Relaxed structures: amorphous Sb32As27Te27Se14

A learned potential made each cell by melting and quenching, and DFT then relaxed it at 0 K.

A cell of the glass, with its volume free (As27Sb31Se14Te27), relaxed in r2SCAN+rVV10:
99
Lattice="14.5246 0 0 0 14.5246 0 0 0 14.5246" pbc="T T T"
Te 10.814 1.16 0.307
Te 10.174 9.687 0.267
Se 7.96 13.209 0.528
Te 6.842 2.251 0.741
As 0.531 3.301 0.733
Te 5.765 7.364 0.946
Te 13.696 11.246 0.947
Sb 12.117 4.069 1.422
Te 4.418 13.828 1.548
Sb 5.563 11.252 1.593
Sb 12.176 7.707 1.683
Te 0.291 8.847 1.685
Sb 1.634 12.786 1.656
As 4.556 4.929 1.904
Te 9.707 5.639 1.975
As 8.269 0.55 2.106
As 3.503 9.75 2.513
As 2.559 6.256 2.566
As 3.708 2.601 2.694
As 9.505 10.44 2.75
Se 10.566 12.722 2.955
Te 14.21 14.453 3.05
Sb 1.415 3.936 3.239
Sb 7.158 7.763 3.309
Te 13.299 5.75 3.493
Sb 12.92 11.943 3.787
Te 11.585 1.927 3.899
As 2.087 11.154 3.926
Se 11.158 9.237 3.976
Sb 6.403 0.23 4.287
Sb 8.964 3.363 4.261
As 4.909 8.925 4.337
Te 6.365 5.166 4.464
As 4.94 2.746 4.703
Te 7.757 12.19 5.003
Sb 3.333 6.844 5.137
Te 3.641 12.73 5.308
Sb 0.649 7.995 5.619
Se 7.957 1.619 5.982
Te 0.302 1.728 6.172
Se 9.567 4.97 6.194
Sb 5.71 10.686 6.304
Se 7.77 8.645 6.405
As 12.206 2.061 6.468
Sb 9.911 10.142 6.539
As 3.448 3.611 6.552
Sb 0.528 13.186 6.56
Sb 12.181 4.804 6.671
Te 12.232 12.839 6.707
Te 0.71 5.925 7.439
Te 11.881 8.155 7.413
Te 1.364 10.222 7.412
Sb 9.107 13.798 7.688
As 5.325 4.551 7.895
As 3.547 1.665 8.143
Te 6.246 13.886 8.101
Te 4.299 6.943 8.347
As 1.121 1.9 8.782
Sb 13.378 10.084 8.834
Se 8.916 11.309 8.806
As 0.933 13.936 9.173
Sb 6.894 7.678 9.257
Sb 12.417 1.195 9.64
Te 12.058 4.541 9.566
As 4.305 3.348 9.841
Se 9.858 0.816 9.853
Sb 3.18 12.457 9.909
Sb 9.269 4.72 10.116
Te 5.814 10.15 10.346
As 13.418 13.194 10.329
As 14.158 8.224 10.634
Sb 10.836 10.49 10.726
Se 6.426 2.521 10.773
As 1.995 9.046 10.754
Sb 6.487 14.443 10.844
Te 10.094 7.444 10.946
Te 1.17 5.172 11.427
Se 3.989 14.305 11.513
Te 6.2 6.093 11.565
As 1.457 11.327 11.642
Sb 1.474 2.402 11.753
Se 9.506 12.291 11.982
Sb 13.132 2.173 12.347
Te 13.093 9.731 12.525
As 10.013 4.017 12.598
As 5.208 9.09 12.653
Sb 8.73 1.707 13.041
Sb 8.11 7.856 12.951
As 2.792 8.424 13.014
Sb 13.522 13.906 12.95
As 4.928 11.433 13.497
Se 1.447 14.094 13.676
As 2.584 10.796 13.812
Se 3.753 4.624 14.05
Sb 8.134 5.222 14.102
Se 12.65 5.96 14.057
As 2.641 2.446 14.23
Sb 0.867 5.764 14.178
Sb 10.494 12.675 14.441

A cell of the glass, with its volume free (As27Sb33Se14Te27), relaxed in r2SCAN+rVV10:
101
Lattice="14.7544 0 0 0 14.7544 0 0 0 14.7544" pbc="T T T"
Se 11.234 9.067 0.03
Sb 5.462 1.09 0.096
As 13.919 7.233 0.681
As 14.265 0.107 0.93
Te 5.339 11.553 1.044
Se 1.131 5.823 1.131
Se 14.176 11.336 1.053
Sb 13.909 2.724 1.239
Sb 6.193 6.693 1.256
Sb 2.533 8.037 1.472
Te 8.213 0.304 1.638
Se 5.977 4.056 1.869
As 11.394 1.733 2.001
Te 8.984 11.1 2.104
As 3.85 0.767 2.202
As 11.264 9.881 2.301
Sb 3.353 3.422 2.45
Sb 12.443 5.863 2.486
Sb 11.527 13.716 2.491
As 9.105 2.355 2.987
Se 10.541 7.611 3.076
As 4.415 7.223 3.214
Sb 0.941 14.531 3.209
Te 0.511 2.487 3.834
Te 2.318 11.197 3.769
Sb 5.182 9.675 4.067
Sb 9.173 13.206 4.12
Sb 5.42 14.538 4.112
Te 1.047 8.056 4.248
Sb 14.36 10.555 4.36
As 14.243 5.935 4.466
Te 13.323 13.829 4.741
Sb 6.459 4.718 4.778
Se 7.569 8.618 4.79
Te 3.805 3.514 5.242
Te 9.469 1.404 5.416
Te 9.636 4.892 5.487
Sb 6.579 2.004 5.74
Sb 10.534 7.495 5.852
Te 10.512 11.301 5.881
Te 3.252 14.49 5.942
Sb 3.56 6.919 6.37
As 13.003 6.539 6.489
Sb 12.493 3.914 6.608
As 4.825 9.246 6.679
Te 6.828 12.601 6.656
Se 14.137 9.883 6.881
Sb 8.098 10.068 6.912
As 2.858 10.575 7.254
Te 5.888 5.654 7.592
Te 0.489 3.596 7.699
Sb 13.157 12.127 7.781
Sb 4.264 12.769 7.95
Te 0.939 13.426 8.54
Te 12.382 0.68 8.736
Te 2.011 7.213 8.712
As 5.416 1.757 8.84
Sb 8.675 0.52 9.045
As 7.559 2.971 9.023
Sb 3.884 3.963 8.953
Te 9.686 7.156 9.073
Te 11.579 4.085 9.317
As 3.15 9.45 9.506
Sb 12.718 6.688 9.785
Se 12.258 11.002 9.994
Sb 14.145 2.71 10.098
As 10.446 12.624 10.162
As 1.024 10.249 10.498
Te 6.976 10.442 10.483
As 6.822 14.031 10.616
Sb 6.2 7.382 10.713
Te 2.124 1.537 10.754
Sb 2.19 12.651 10.927
As 11.855 14.415 11.109
Sb 9.355 9.026 11.2
As 5.353 1.116 11.29
As 9.828 1.06 11.384
Te 0.361 5.632 11.421
Te 4.788 4.869 11.52
Sb 7.095 3.133 11.679
Sb 9.593 5.158 12.165
Se 11.703 6.924 12.236
As 9.492 12.082 12.433
Sb 5.011 9.284 12.54
As 8.272 14.254 12.599
As 7.991 7.25 12.724
As 0.322 13.146 12.746
Te 1.202 9.119 12.879
As 1.445 2.159 13.2
Se 12.661 2.029 13.328
Sb 13.342 5.298 13.592
Sb 12.785 10.909 13.648
Te 4.859 13.252 13.635
Se 11.204 12.987 13.895
Se 3.506 2.894 14.126
Se 4.233 6.971 14.312
As 1.532 14.674 14.276
As 10.562 2.052 14.389
Sb 1.65 11.489 14.419
Te 7.055 9.74 14.514
Se 10.063 4.534 14.681

A cell of the glass, with its volume free (As27Sb31Se14Te27), relaxed in r2SCAN+rVV10:
99
Lattice="14.5434 0 0 0 14.5434 0 0 0 14.5434" pbc="T T T"
Sb 12.855 14.071 0.101
As 4.097 1.782 0.206
Sb 7.61 13.979 0.167
As 9.119 6.792 0.34
Sb 13.306 3.498 0.438
Te 2.528 5.441 0.427
As 7.455 11.289 0.521
Se 10.922 2.507 0.611
As 5.015 10.99 0.614
As 12.519 9.069 1.099
As 11.401 6.883 1.386
Sb 2.019 12.865 1.446
Sb 5.431 6.804 1.623
As 4.709 13.243 1.642
Se 0.695 0.5 2.103
Sb 10.667 10.756 2.125
Sb 2.387 2.483 2.227
Te 7.925 8.07 2.309
Se 1.948 8.818 2.311
Te 12.67 12.681 2.68
Sb 8.402 4.207 2.795
Sb 0.027 6.211 2.804
Se 5.846 4.664 3.15
As 9.685 0.463 3.187
Te 13.198 3.755 3.236
Te 8.259 12.856 3.681
As 7.744 1.809 3.831
Sb 3.799 7.906 3.917
Sb 0.359 9.865 4.124
Se 2.137 12.227 4.052
Te 4.182 1.424 4.191
Sb 4.719 12.646 4.308
Se 5.687 10.133 4.369
Se 13.323 7.664 4.518
Te 2.132 5.393 4.627
Te 10.682 9.782 4.787
As 11.572 0.529 4.883
Te 9.187 5.412 5.274
Sb 6.566 6.447 5.551
Te 0.791 0.265 5.928
As 9.17 11.661 5.87
As 2.796 1.929 6.382
Sb 7.962 2.605 6.44
Te 1.889 9.396 6.542
As 11.053 13.233 6.486
Te 10.794 2.372 6.6
Sb 13.447 11.979 6.844
Te 5.055 4.47 6.857
Sb 0.627 6.428 6.854
Sb 4.909 9.277 6.916
Se 14.069 3.986 6.959
As 2.865 12.801 7.386
As 4.296 0.275 7.55
Te 7.691 0.004 7.741
As 12.899 9.517 7.869
Te 7.562 7.694 8.018
Sb 13.746 0.98 8.098
Se 11.671 6.399 8.326
As 10.248 0.017 8.411
Te 10.323 9.928 8.412
Te 5.063 11.604 8.478
Sb 2.501 5.173 8.689
Sb 12.763 4.252 9.21
As 13.785 13.122 9.253
Se 8.738 4.085 9.536
Te 3.946 7.498 9.493
Sb 6.325 5.559 9.578
As 1.669 12.726 9.607
Se 1.634 1.729 9.818
Sb 1.544 9.994 9.789
Te 10.357 12.227 9.959
As 13.445 10.279 10.139
Sb 3.938 0.473 10.203
Se 5.189 2.768 10.463
Sb 10.619 7.417 10.536
Sb 7.68 2.027 10.731
Te 0.386 5.407 10.78
As 5.777 9.699 11.482
As 12.988 8.314 11.583
Te 13.094 1.142 11.693
Te 6.479 13.58 12.12
Sb 1.025 2.681 12.191
Te 10.963 5.092 12.337
As 7.025 6.313 12.269
Sb 3.18 6.976 12.353
Sb 7.966 10.889 12.458
Sb 10.55 1.974 12.635
Sb 4.217 11.591 12.602
Te 1.884 9.495 12.743
As 5.51 8.001 13.23
Se 9.4 8.576 13.238
Sb 11.8 10.101 13.24
Te 14.085 12.009 13.187
Se 7.619 2.804 13.332
As 3.738 3.787 13.277
Te 2.526 0.184 13.379
Te 10.186 13.588 13.383
As 6.131 4.621 13.785
As 12.761 6.002 14.064

A cell of the glass, with its volume free (As27Sb33Se14Te27), relaxed in r2SCAN+rVV10:
101
Lattice="14.7458 0 0 0 14.7458 0 0 0 14.7458" pbc="T T T"
Te 8.299 5.785 0.035
Te 13.713 2.68 0.135
As 12.377 13.63 0.06
Sb 6.484 11.282 0.327
As 0.419 11.204 0.397
Sb 1.375 0.126 0.886
Se 8.962 11.252 1.078
Sb 6.815 3.703 1.171
Te 11.189 8.199 1.387
Sb 4.68 5.586 1.886
Se 13.957 13.694 1.9
As 3.785 13.96 1.93
Te 7.338 0.094 2.027
As 3.233 11.578 1.968
Te 3.132 3.284 2.381
Sb 0.666 4.868 2.401
Sb 8.622 7.572 2.454
As 11.307 4.415 2.557
As 12.746 6.402 2.608
Te 5.47 10.531 2.916
Te 1.834 7.293 3.239
Sb 8.34 12.29 3.451
Sb 9.189 1.487 3.677
As 7.746 3.812 3.691
Sb 13.192 2.034 3.837
Se 10.881 13.117 3.774
As 9.575 5.465 3.882
Te 1.515 11.188 3.891
Sb 11.698 10.417 4.094
Sb 5.451 1.684 4.196
Se 4.018 14.251 4.28
Te 5.802 6.384 4.512
Te 0.434 0.147 4.615
Se 14.449 4.166 4.724
As 12.435 7.594 4.805
Te 9.146 9.587 4.82
Sb 0.239 8.339 5.324
Te 7.585 0.784 5.988
Se 11.852 1.849 6.036
Sb 3.687 5.672 6.23
Sb 2.715 11.826 6.343
Sb 12.158 13.877 6.303
Te 3.844 2.768 6.378
Te 6.451 12.042 6.459
Te 12.256 10.747 6.89
Sb 1.272 0.634 7.216
Te 9.23 6.324 7.159
Te 3.273 9.196 7.194
As 12.453 6.994 7.266
Te 0.349 6.667 7.618
Sb 6.761 3.463 7.746
Sb 14.526 3.066 7.822
As 11.359 4.835 7.773
Sb 6.015 9.635 7.864
Sb 0.21 11.307 7.903
Te 10.123 14.242 8.238
As 4.694 14.657 8.342
Se 14.21 13.768 8.464
Te 5.106 5.83 8.652
As 6.639 13.184 8.826
Se 8.979 3.118 9.308
As 8.977 10.584 9.442
As 5.367 1.962 9.499
Se 1.85 3.455 9.536
As 8.41 7.108 9.521
Se 12.918 2.073 9.597
As 5.358 11.306 9.86
As 11.79 5.747 10.049
As 10.34 8.6 9.974
Sb 11.028 12.241 10.003
Sb 3.276 13.92 10.498
Te 14.101 9.213 10.61
As 1.238 11.082 10.76
Se 3.933 8.312 10.855
Sb 9.36 5.042 10.994
As 7.075 1.204 11.111
Sb 1.369 1.353 11.12
As 12.92 3.867 11.226
Sb 0.452 5.333 11.348
Sb 7.336 10.717 11.552
Sb 4.346 3.862 11.718
Sb 6.329 7.968 11.876
As 0.316 13.03 12.077
Sb 10.935 1.225 12.206
Te 5.395 14.21 12.324
Sb 3.282 10.291 12.414
Te 9.949 13.316 12.411
Se 6.749 3.158 12.499
Te 10.198 8.509 12.584
As 2.891 2.072 13.159
Sb 13.096 8.699 13.214
As 13.349 0.639 13.3
Se 13.477 6.155 13.327
As 13.384 11.787 13.434
Se 3.986 5.636 13.625
Sb 1.528 4.275 13.861
As 1.947 12.788 13.964
Te 1.522 8.956 14.163
Sb 10.919 4.414 14.608
Te 5.776 8.595 14.577
Te 9.697 1.842 14.683

A cell of the glass, with its volume free (As27Sb31Se14Te27), relaxed in r2SCAN+rVV10:
99
Lattice="14.4735 0 0 0 14.4735 0 0 0 14.4735" pbc="T T T"
Sb 11.022 9.907 0.047
Sb 10.7 6.98 0.146
Se 13.905 1.087 0.293
As 7.463 0.723 0.42
As 6.169 2.86 0.426
Sb 5.166 8.977 0.401
As 1.205 5.081 0.598
As 2.542 8.858 0.93
Se 4.775 6.446 1.073
Sb 7.799 11.77 1.326
As 7.892 4.306 1.504
Se 13.653 9.734 1.684
Sb 0.453 12.061 1.826
Se 2.375 0.519 2.044
As 4.488 13.903 2.211
As 9.718 1.362 2.326
Te 12.326 6.589 2.497
Se 5.823 10.524 2.515
Te 11.688 3.116 2.678
Se 8.246 7.704 2.662
As 9.978 10.8 2.746
As 6.412 5.876 2.784
As 11.378 12.81 3.029
Te 4.299 3.705 3.393
As 8.125 2.839 3.466
Te 2.233 10.899 3.656
Sb 5.86 1.29 3.763
Sb 1.308 6.972 3.811
Sb 10.281 5.195 4.04
Sb 12.441 9.331 4.006
Sb 0.766 2.766 4.261
As 9.926 14.38 4.331
As 7.664 13.365 4.488
As 7.647 8.586 4.792
As 8.621 11.043 4.77
Se 12.682 11.943 4.875
Te 3.866 7.522 4.965
Sb 2.793 13.324 5.044
Te 13.034 1.356 5.345
Se 0.154 5.121 5.256
As 0.263 8.739 5.53
Te 7.268 5.618 5.973
Sb 4.489 4.43 6.144
Te 10.005 8.359 6.079
Te 2.356 2.064 6.493
Te 4.844 11.978 6.465
Te 11.324 4.574 6.735
Sb 10.337 11.182 6.849
Sb 8.507 3.123 6.904
Te 5.838 2.046 7.12
Te 1.029 12.656 7.212
Sb 7.322 13.668 7.23
Sb 2.861 9.013 7.265
Te 10.134 0.238 7.559
Sb 13.981 7.182 7.614
Sb 14.307 0.715 7.854
Te 5.564 8.46 8.104
Se 8.117 11.399 8.36
As 10.742 6.401 8.595
Se 1.939 6.904 8.552
Se 13.723 9.607 8.622
As 8.458 7.344 8.862
Sb 3.541 13.501 8.883
Sb 6.356 5.634 9.209
Sb 12.538 13.048 9.153
Se 8.285 3.449 9.566
Te 3.651 3.285 9.75
Te 12.488 3.012 9.86
As 10.561 0.086 10.162
Te 3.081 11.063 10.238
Sb 5.698 10.016 10.513
Te 10.726 10.239 10.498
Te 6.088 14.013 10.508
Te 1.557 0.751 10.627
Sb 10.356 4.752 10.687
Sb 0.063 8.913 11.01
Sb 0.009 4.651 11.191
As 12.89 6.816 11.19
Sb 9.143 12.537 11.326
Te 14.341 12.925 11.374
Te 8.631 7.824 11.463
Sb 4.765 1.684 11.788
Se 4.365 8.259 11.898
Sb 3.093 5.097 11.954
Sb 6.031 6.132 12.086
As 12.624 10.484 12.237
As 6.862 3.212 12.541
Sb 12.382 0.85 12.606
As 8.445 1.272 12.639
Te 10.406 2.789 13.532
As 13.209 6.95 13.636
As 1.925 7.079 13.745
Te 10.623 13.255 13.69
As 13.624 4.531 13.772
Se 8.378 10.172 13.826
Sb 1.884 0.966 13.855
Te 1.885 11.03 14.035
As 2.914 3.523 14.141
Te 5.353 13.706 14.17

A cell of the glass, with its volume free (As27Sb33Se14Te27), relaxed in r2SCAN+rVV10:
101
Lattice="14.7026 0 0 0 14.7026 0 0 0 14.7026" pbc="T T T"
Sb 4.981 2.48 0.233
Sb 12.765 2.497 0.397
As 11.69 7.351 0.361
As 13.983 8.011 0.94
Te 4.475 14.209 1.029
Te 3.771 7.355 1.053
Sb 1.09 11.821 1.231
As 8.128 3.213 1.397
Te 9.981 11.117 1.404
Sb 10.741 4.332 1.699
Sb 7.211 5.653 2.085
Te 7.101 10.751 2.326
Sb 11.205 0.472 2.507
Te 13.778 5.326 2.566
Sb 2.234 9.044 2.73
Sb 7.083 13.769 2.744
Sb 10.507 8.51 2.826
As 13.2 8.828 3.207
As 5.111 2.773 3.286
Sb 0.644 2.015 3.436
As 7.448 2.004 3.392
As 13.712 14.577 3.375
Te 4.314 10.747 3.55
Te 13.406 11.379 3.622
As 5.153 5.155 3.761
Se 11.16 2.76 3.889
Te 9.543 5.989 4.09
Te 2.572 14.66 4.152
Te 9.707 13.604 4.313
Se 2.034 7.31 4.688
Sb 14.137 6.902 4.885
As 5.451 13.255 5.126
Se 7.61 8.359 5.345
Sb 8.906 3.285 5.391
Sb 9.667 9.989 5.35
Sb 3.913 1.998 5.568
Sb 1.151 11.568 5.585
As 12.903 14.081 5.666
Te 0.23 2.868 6.118
Te 6.297 5.129 6.151
As 6.119 0.635 6.261
As 7.015 11.748 6.359
As 12.594 1.723 6.502
Sb 5.49 9.486 6.473
Se 14.341 9.795 6.79
Se 0.231 13.679 6.926
Te 11.422 4.892 7.171
Sb 3.66 5.432 7.179
As 11.121 8.648 7.163
Sb 9.338 1.035 7.285
As 9.596 6.788 7.779
Te 3.03 11.399 7.952
Sb 1.726 8.901 8.234
Te 11.267 12.676 8.215
Sb 5.284 0.188 8.75
As 12.787 1.097 8.895
Se 3.472 3.466 8.878
As 6.316 8.409 8.921
Te 6.98 12.632 8.87
Se 13.957 6.905 9.013
Sb 13.86 11.956 9.08
As 4.186 7.133 9.208
Sb 10.147 10.118 9.167
As 7.597 1.601 9.271
As 10.629 2.212 9.385
As 14.33 2.921 9.54
Te 7.428 4.217 9.513
Sb 12.444 4.85 9.825
Te 10.111 7.243 10.341
Sb 5.295 10.326 10.541
Se 1.15 9.69 10.695
As 9.327 0.621 10.768
Sb 4.542 4.937 10.795
Se 12.281 10.318 10.763
Se 13.868 13.815 10.965
Sb 13.813 8.154 11.259
Se 2.82 14.318 11.666
Te 1.851 5.662 11.802
As 14.324 2.136 11.914
Sb 2.312 2.163 11.951
Sb 8.034 5.885 12.104
Se 4.761 8.211 12.201
Te 7.572 10.802 12.179
Te 5.89 1.691 12.346
As 0.921 12.964 12.353
Se 10.013 4.509 12.973
Sb 9.095 1.877 13.186
As 13.862 4.187 13.269
Se 11.569 0.943 13.413
Sb 2.437 8.516 13.421
Sb 5.937 13.697 13.361
Sb 10.603 9.452 13.801
Te 5.669 5.225 14.131
Te 3.336 11.179 14.09
As 1.373 4.784 14.284
Sb 6.066 9.519 14.351
Te 13.913 10.392 14.351
Te 8.473 7.693 14.513
Te 8.589 13.868 14.512
As 2.275 2.489 14.591
Te 0.143 14.145 14.573
